Relaxed structures from a DFT study of cyclo[CH(SiCl2)CHCHCHCH] adsorbed on Co/Si-terminated CoSi(100)

They can include metastable forms and reference structures, such as a clean host or a free molecule. Learned potentials proposed many of the starting structures, and made any amorphous part.

A slab (C5Cl2Co48H5Si49), relaxed in rev-vdW-DF2 with the first 48 atoms held:
109
Lattice="12.4992 0 0 -3.1248 9.3744 0 0 0 25" pbc="T T F"
Co 0 2.219 6
Co 6.25 2.219 6
Co 3.125 5.344 6
Co 9.374 5.344 6
Co 0 8.469 6
Co 6.25 8.469 6
Si 0.983 0 6.055
Si 7.232 0 6.055
Si 4.107 3.125 6.055
Si 10.357 3.125 6.055
Si 0.983 6.25 6.055
Si 7.232 6.25 6.055
Si 4.687 0.58 6.874
Si 10.937 0.58 6.874
Co 2.468 1.562 6.929
Co 8.718 1.562 6.929
Si 1.562 3.704 6.874
Si 7.812 3.704 6.874
Co -0.657 4.687 6.929
Co 5.593 4.687 6.929
Si -1.562 6.829 6.874
Si 4.687 6.829 6.874
Co 2.468 7.812 6.929
Co 8.718 7.812 6.929
Co 4.687 2.468 8.21
Co 10.937 2.468 8.21
Co 1.562 5.593 8.21
Co 7.812 5.593 8.21
Co -1.562 8.718 8.21
Co 4.687 8.718 8.21
Si 0.58 1.562 8.264
Si 6.829 1.562 8.264
Si 3.704 4.687 8.264
Si 9.954 4.687 8.264
Si 0.58 7.812 8.264
Si 6.829 7.812 8.264
Co 5.344 0 9.139
Co 11.594 0 9.139
Si 3.125 0.983 9.084
Si 9.374 0.983 9.084
Co 2.219 3.125 9.139
Co 8.469 3.125 9.139
Si 0 4.107 9.084
Si 6.25 4.107 9.084
Co -0.906 6.25 9.139
Co 5.344 6.25 9.139
Si 3.125 7.232 9.084
Si 9.374 7.232 9.084
Co 0.017 2.228 10.433
Co 6.257 2.2 10.425
Co 9.394 5.337 10.425
Co 3.128 5.355 10.443
Co 0.017 8.476 10.438
Co 6.265 8.454 10.404
Si 0.986 0.007 10.49
Si 4.113 3.123 10.48
Si 10.355 3.123 10.478
Si 7.238 6.241 10.487
Si 0.992 6.277 10.507
Si 4.101 9.361 10.492
Si 10.936 0.548 11.292
Si 4.705 0.57 11.343
Co 8.723 1.521 11.3
Co 2.461 1.584 11.313
Si 1.591 3.733 11.301
Si 7.823 3.678 11.291
Co 5.625 4.639 11.294
Co -0.642 4.703 11.303
Si -1.546 6.824 11.32
Si 4.704 6.81 11.287
Co 8.741 7.782 11.293
Co 2.464 7.807 11.422
Co 10.938 2.446 12.58
Co 4.715 2.486 12.604
Co 7.881 5.599 12.601
Co -1.525 8.734 12.624
Co 4.735 8.703 12.577
Co 1.617 5.629 12.731
Si 6.825 1.515 12.84
Si 9.971 4.646 12.824
Si 3.756 4.66 12.825
Si 0.58 7.847 12.83
Si 6.862 7.803 12.836
Si 0.607 1.516 12.855
Si 0.006 3.929 13.305
Co 5.426 6.153 13.341
Si 3.136 1.016 13.428
Co 8.45 3.045 13.393
Si 9.438 7.197 13.437
Co 8.456 9.311 13.409
Si 9.447 0.91 13.457
Co 2.158 3.115 13.504
Si 6.364 4.028 13.456
Co -0.875 6.118 13.531
Si 3.348 7.113 13.584
Co 2.16 9.327 13.675
Si 1.052 5.845 14.913
H 7.551 0.073 15.517
C 3.258 7.477 15.505
C 1.203 8.636 15.546
C 3.448 8.973 15.458
C 5.345 0.264 15.669
H 0.143 8.837 15.721
Cl 1.965 4.062 15.849
H 5.211 1.313 15.933
Cl -0.948 5.857 15.916
C 1.79 7.288 15.899
H 3.989 6.911 16.1
H 1.655 7.089 16.981

A slab (C5Cl2Co48H5Si49), relaxed in rev-vdW-DF2 with the first 48 atoms held:
109
Lattice="12.4992 0 0 -3.1248 9.3744 0 0 0 25" pbc="T T F"
Co 0 2.219 6
Co 6.25 2.219 6
Co 3.125 5.344 6
Co 9.374 5.344 6
Co 0 8.469 6
Co 6.25 8.469 6
Si 0.983 0 6.055
Si 7.232 0 6.055
Si 4.107 3.125 6.055
Si 10.357 3.125 6.055
Si 0.983 6.25 6.055
Si 7.232 6.25 6.055
Si 4.687 0.58 6.874
Si 10.937 0.58 6.874
Co 2.468 1.562 6.929
Co 8.718 1.562 6.929
Si 1.562 3.704 6.874
Si 7.812 3.704 6.874
Co -0.657 4.687 6.929
Co 5.593 4.687 6.929
Si -1.562 6.829 6.874
Si 4.687 6.829 6.874
Co 2.468 7.812 6.929
Co 8.718 7.812 6.929
Co 4.687 2.468 8.21
Co 10.937 2.468 8.21
Co 1.562 5.593 8.21
Co 7.812 5.593 8.21
Co -1.562 8.718 8.21
Co 4.687 8.718 8.21
Si 0.58 1.562 8.264
Si 6.829 1.562 8.264
Si 3.704 4.687 8.264
Si 9.954 4.687 8.264
Si 0.58 7.812 8.264
Si 6.829 7.812 8.264
Co 5.344 0 9.139
Co 11.594 0 9.139
Si 3.125 0.983 9.084
Si 9.374 0.983 9.084
Co 2.219 3.125 9.139
Co 8.469 3.125 9.139
Si 0 4.107 9.084
Si 6.25 4.107 9.084
Co -0.906 6.25 9.139
Co 5.344 6.25 9.139
Si 3.125 7.232 9.084
Si 9.374 7.232 9.084
Co 0.01 2.214 10.419
Co 6.27 2.218 10.428
Co 3.132 5.338 10.423
Co 9.383 5.343 10.427
Co 0.017 8.469 10.419
Co 6.264 8.484 10.418
Si 0.984 0.002 10.49
Si 7.237 0.008 10.501
Si 4.11 3.12 10.491
Si 10.35 3.112 10.508
Si 0.982 6.247 10.494
Si 7.235 6.254 10.482
Si 4.699 0.569 11.301
Si 10.954 0.57 11.298
Co 2.49 1.538 11.309
Si 1.566 3.692 11.301
Si 7.831 3.691 11.335
Co -0.647 4.65 11.302
Co 5.602 4.666 11.297
Si -1.556 6.81 11.303
Si 4.691 6.815 11.295
Co 2.485 7.785 11.308
Co 8.73 7.794 11.318
Co 8.728 1.55 11.4
Co 10.951 2.443 12.627
Co 4.744 2.495 12.615
Co 1.603 5.608 12.611
Co 7.848 5.626 12.593
Co -1.498 8.725 12.584
Co 4.736 8.703 12.594
Si 0.603 1.537 12.845
Si 6.865 1.553 12.84
Si 3.724 4.671 12.846
Si 9.969 4.675 12.818
Si 0.617 7.789 12.856
Si 6.877 7.785 12.868
Co 2.206 3.061 13.402
Si 0.079 4.051 13.449
Si 6.319 4.103 13.432
Co -0.919 6.188 13.403
Co 5.332 6.197 13.409
Co 2.221 9.325 13.398
Co 8.55 9.277 13.427
Si 3.228 0.936 13.463
Si 3.214 7.192 13.466
Si 9.487 7.199 13.498
Si 9.479 0.79 13.582
Co 8.449 3.091 13.579
C 7.974 2.21 15.388
C 8.893 1.019 15.459
Si 11.681 0.442 15.565
C 8.771 3.388 15.649
H 6.916 2.14 15.652
H 8.396 4.394 15.84
H 8.478 0.091 15.875
C 10.1 2.996 15.876
C 10.186 1.535 16.107
H 10.92 3.688 16.075
Cl 0.853 1.471 16.378
Cl 8.326 8.172 16.894
H 10.143 1.394 17.21

A slab (C5Cl2Co48H5Si49), relaxed in rev-vdW-DF2 with the first 48 atoms held:
109
Lattice="12.4992 0 0 -3.1248 9.3744 0 0 0 25" pbc="T T F"
Co 0 2.219 6
Co 6.25 2.219 6
Co 3.125 5.344 6
Co 9.374 5.344 6
Co 0 8.469 6
Co 6.25 8.469 6
Si 0.983 0 6.055
Si 7.232 0 6.055
Si 4.107 3.125 6.055
Si 10.357 3.125 6.055
Si 0.983 6.25 6.055
Si 7.232 6.25 6.055
Si 4.687 0.58 6.874
Si 10.937 0.58 6.874
Co 2.468 1.562 6.929
Co 8.718 1.562 6.929
Si 1.562 3.704 6.874
Si 7.812 3.704 6.874
Co -0.657 4.687 6.929
Co 5.593 4.687 6.929
Si -1.562 6.829 6.874
Si 4.687 6.829 6.874
Co 2.468 7.812 6.929
Co 8.718 7.812 6.929
Co 4.687 2.468 8.21
Co 10.937 2.468 8.21
Co 1.562 5.593 8.21
Co 7.812 5.593 8.21
Co -1.562 8.718 8.21
Co 4.687 8.718 8.21
Si 0.58 1.562 8.264
Si 6.829 1.562 8.264
Si 3.704 4.687 8.264
Si 9.954 4.687 8.264
Si 0.58 7.812 8.264
Si 6.829 7.812 8.264
Co 5.344 0 9.139
Co 11.594 0 9.139
Si 3.125 0.983 9.084
Si 9.374 0.983 9.084
Co 2.219 3.125 9.139
Co 8.469 3.125 9.139
Si 0 4.107 9.084
Si 6.25 4.107 9.084
Co -0.906 6.25 9.139
Co 5.344 6.25 9.139
Si 3.125 7.232 9.084
Si 9.374 7.232 9.084
Co 0.018 2.225 10.435
Co 6.263 2.208 10.42
Co 3.127 5.344 10.445
Co 9.391 5.338 10.43
Co 0.008 8.473 10.433
Co 6.266 8.457 10.414
Si 0.984 0.005 10.493
Si 7.232 0.003 10.478
Si 4.117 3.117 10.487
Si 10.354 3.123 10.482
Si 7.24 6.239 10.491
Si 0.984 6.259 10.493
Si 4.713 0.567 11.329
Si 10.937 0.551 11.299
Co 8.726 1.531 11.305
Co 2.468 1.574 11.326
Si 1.593 3.718 11.306
Si 7.819 3.68 11.303
Co 5.627 4.644 11.302
Co -0.642 4.695 11.309
Si -1.545 6.819 11.33
Si 4.715 6.809 11.281
Co 2.459 7.802 11.347
Co 8.741 7.781 11.303
Co 4.73 2.458 12.611
Co 10.942 2.451 12.586
Co 7.869 5.606 12.619
Co -1.534 8.732 12.629
Co 4.733 8.725 12.565
Co 1.622 5.624 12.722
Si 3.768 4.627 12.819
Si 9.973 4.662 12.836
Si 0.567 7.837 12.804
Si 6.851 7.795 12.836
Si 0.607 1.509 12.856
Si 6.845 1.496 12.892
Si 0.016 3.928 13.318
Si 3.174 0.974 13.44
Co 8.451 3.058 13.404
Co 5.363 6.171 13.38
Si 3.296 7.155 13.419
Co 8.445 9.31 13.417
Si 9.442 0.923 13.471
Co 2.172 3.096 13.509
Si 6.351 4.04 13.475
Co -0.839 6.115 13.546
Si 9.443 7.193 13.451
Co 2.211 9.222 13.592
Si 1.176 5.89 14.93
C 5.842 0.097 15.645
C 1.546 8.666 15.569
H 5.842 1.178 15.796
Cl 2.024 4.037 15.814
H 0.54 9.046 15.754
Cl -0.857 5.867 15.914
C 1.886 7.272 16.069
C 3.814 8.609 16.077
H 4.848 8.941 16.177
C 3.37 7.336 16.278
H 3.975 6.482 16.581
H 1.368 7.083 17.03

A slab (C5Cl2Co48H5Si49), relaxed in rev-vdW-DF2 with the first 48 atoms held:
109
Lattice="12.4992 0 0 -3.1248 9.3744 0 0 0 25" pbc="T T F"
Co 0 2.219 6
Co 6.25 2.219 6
Co 3.125 5.344 6
Co 9.374 5.344 6
Co 0 8.469 6
Co 6.25 8.469 6
Si 0.983 0 6.055
Si 7.232 0 6.055
Si 4.107 3.125 6.055
Si 10.357 3.125 6.055
Si 0.983 6.25 6.055
Si 7.232 6.25 6.055
Si 4.687 0.58 6.874
Si 10.937 0.58 6.874
Co 2.468 1.562 6.929
Co 8.718 1.562 6.929
Si 1.562 3.704 6.874
Si 7.812 3.704 6.874
Co -0.657 4.687 6.929
Co 5.593 4.687 6.929
Si -1.562 6.829 6.874
Si 4.687 6.829 6.874
Co 2.468 7.812 6.929
Co 8.718 7.812 6.929
Co 4.687 2.468 8.21
Co 10.937 2.468 8.21
Co 1.562 5.593 8.21
Co 7.812 5.593 8.21
Co -1.562 8.718 8.21
Co 4.687 8.718 8.21
Si 0.58 1.562 8.264
Si 6.829 1.562 8.264
Si 3.704 4.687 8.264
Si 9.954 4.687 8.264
Si 0.58 7.812 8.264
Si 6.829 7.812 8.264
Co 5.344 0 9.139
Co 11.594 0 9.139
Si 3.125 0.983 9.084
Si 9.374 0.983 9.084
Co 2.219 3.125 9.139
Co 8.469 3.125 9.139
Si 0 4.107 9.084
Si 6.25 4.107 9.084
Co -0.906 6.25 9.139
Co 5.344 6.25 9.139
Si 3.125 7.232 9.084
Si 9.374 7.232 9.084
Co 0.011 2.218 10.43
Co 6.258 2.217 10.43
Co 3.134 5.345 10.419
Co 9.385 5.34 10.426
Co 0.011 8.463 10.429
Co 6.272 8.472 10.413
Si 7.235 0.005 10.476
Si 4.111 3.121 10.495
Si 10.356 3.125 10.497
Si 0.986 6.245 10.498
Si 7.232 6.253 10.492
Si -2.143 9.372 10.494
Si 4.713 0.558 11.329
Si 10.944 0.569 11.309
Co 2.485 1.535 11.305
Co 8.734 1.535 11.306
Si 1.572 3.694 11.307
Si 7.808 3.687 11.312
Co -0.635 4.661 11.317
Co 5.598 4.675 11.327
Si -1.561 6.816 11.305
Si 4.707 6.826 11.274
Co 2.474 7.806 11.343
Co 8.735 7.788 11.313
Co 4.734 2.459 12.619
Co 10.975 2.491 12.617
Co 1.623 5.608 12.626
Co 7.849 5.607 12.597
Co -1.514 8.743 12.62
Co 4.732 8.725 12.562
Si 6.848 1.506 12.835
Si 0.6 1.552 12.848
Si 9.97 4.667 12.844
Si 0.59 7.784 12.801
Si 3.752 4.639 12.866
Si 6.853 7.791 12.876
Si 3.204 0.945 13.443
Co 2.219 3.063 13.419
Co 8.437 3.065 13.415
Co -0.921 6.197 13.412
Co 5.349 6.179 13.447
Co 8.454 9.325 13.415
Si 9.457 0.933 13.469
Si 0.1 4.07 13.476
Si 6.33 4.088 13.509
Si 3.249 7.15 13.454
Si 9.458 7.194 13.478
Co 2.241 9.224 13.602
C 2.585 8.065 15.501
C 5.314 0.092 15.617
Si 5.179 6.567 15.606
H 1.834 7.291 15.694
H 4.311 0.385 15.935
C 6.485 0.835 16.066
H 6.503 1.92 16.178
C 3.949 7.941 16.198
C 4.385 9.361 16.344
Cl 6.958 7.068 16.625
H 8.503 0.271 16.693
Cl 4.427 4.893 16.688
H 3.709 7.557 17.215

A slab (C5Cl2Co48H5Si49), relaxed in rev-vdW-DF2 with the first 48 atoms held:
109
Lattice="12.4992 0 0 -3.1248 9.3744 0 0 0 25" pbc="T T F"
Co 0 2.219 6
Co 6.25 2.219 6
Co 3.125 5.344 6
Co 9.374 5.344 6
Co 0 8.469 6
Co 6.25 8.469 6
Si 0.983 0 6.055
Si 7.232 0 6.055
Si 4.107 3.125 6.055
Si 10.357 3.125 6.055
Si 0.983 6.25 6.055
Si 7.232 6.25 6.055
Si 4.687 0.58 6.874
Si 10.937 0.58 6.874
Co 2.468 1.562 6.929
Co 8.718 1.562 6.929
Si 1.562 3.704 6.874
Si 7.812 3.704 6.874
Co -0.657 4.687 6.929
Co 5.593 4.687 6.929
Si -1.562 6.829 6.874
Si 4.687 6.829 6.874
Co 2.468 7.812 6.929
Co 8.718 7.812 6.929
Co 4.687 2.468 8.21
Co 10.937 2.468 8.21
Co 1.562 5.593 8.21
Co 7.812 5.593 8.21
Co -1.562 8.718 8.21
Co 4.687 8.718 8.21
Si 0.58 1.562 8.264
Si 6.829 1.562 8.264
Si 3.704 4.687 8.264
Si 9.954 4.687 8.264
Si 0.58 7.812 8.264
Si 6.829 7.812 8.264
Co 5.344 0 9.139
Co 11.594 0 9.139
Si 3.125 0.983 9.084
Si 9.374 0.983 9.084
Co 2.219 3.125 9.139
Co 8.469 3.125 9.139
Si 0 4.107 9.084
Si 6.25 4.107 9.084
Co -0.906 6.25 9.139
Co 5.344 6.25 9.139
Si 3.125 7.232 9.084
Si 9.374 7.232 9.084
Co 0.021 2.208 10.422
Co 6.266 2.243 10.425
Co 3.142 5.335 10.434
Co 9.366 5.322 10.446
Co 0.011 8.463 10.414
Co 6.258 8.477 10.419
Si 0.99 0 10.486
Si 7.23 0.024 10.473
Si 4.11 3.141 10.5
Si 10.361 3.125 10.493
Si 0.987 6.239 10.49
Si 7.228 6.225 10.498
Si 4.682 0.572 11.287
Si 10.988 0.567 11.293
Co 2.489 1.538 11.315
Co 8.715 1.59 11.348
Si 1.57 3.684 11.309
Co -0.63 4.643 11.303
Si -1.536 6.805 11.27
Si 4.681 6.831 11.306
Co 2.468 7.798 11.279
Co 8.729 7.759 11.315
Si 7.817 3.7 11.361
Co 5.603 4.701 11.379
Co 4.731 2.478 12.605
Co 11.006 2.458 12.599
Co 1.613 5.614 12.618
Co -1.516 8.719 12.591
Co 4.695 8.764 12.581
Co 7.804 5.557 12.729
Si 6.794 7.837 12.675
Si 6.852 1.559 12.805
Si 0.609 1.503 12.892
Si 9.989 4.595 12.873
Si 3.727 4.685 12.866
Si 0.605 7.802 12.865
Si 9.503 0.875 13.397
Co 2.208 3.067 13.415
Co -0.9 6.164 13.365
Si 9.532 7.099 13.38
Si 3.149 7.245 13.417
Co 8.454 9.236 13.415
Co 2.192 9.345 13.395
Si 3.21 0.938 13.47
Si 0.1 4.049 13.472
Co 5.342 6.28 13.529
Si 6.171 4.01 13.612
Co 8.558 2.963 13.693
Si 7.215 6.215 14.888
C 7.376 2.361 15.396
H 6.908 1.376 15.47
C 6.582 3.637 15.502
C 8.945 3.997 15.559
C 8.756 2.592 15.673
H 9.912 4.483 15.712
Cl 8.113 8 15.799
C 7.643 4.69 15.918
Cl 5.181 6.552 15.871
H 9.496 1.854 15.979
H 5.691 3.607 16.145
H 7.601 4.899 17.004
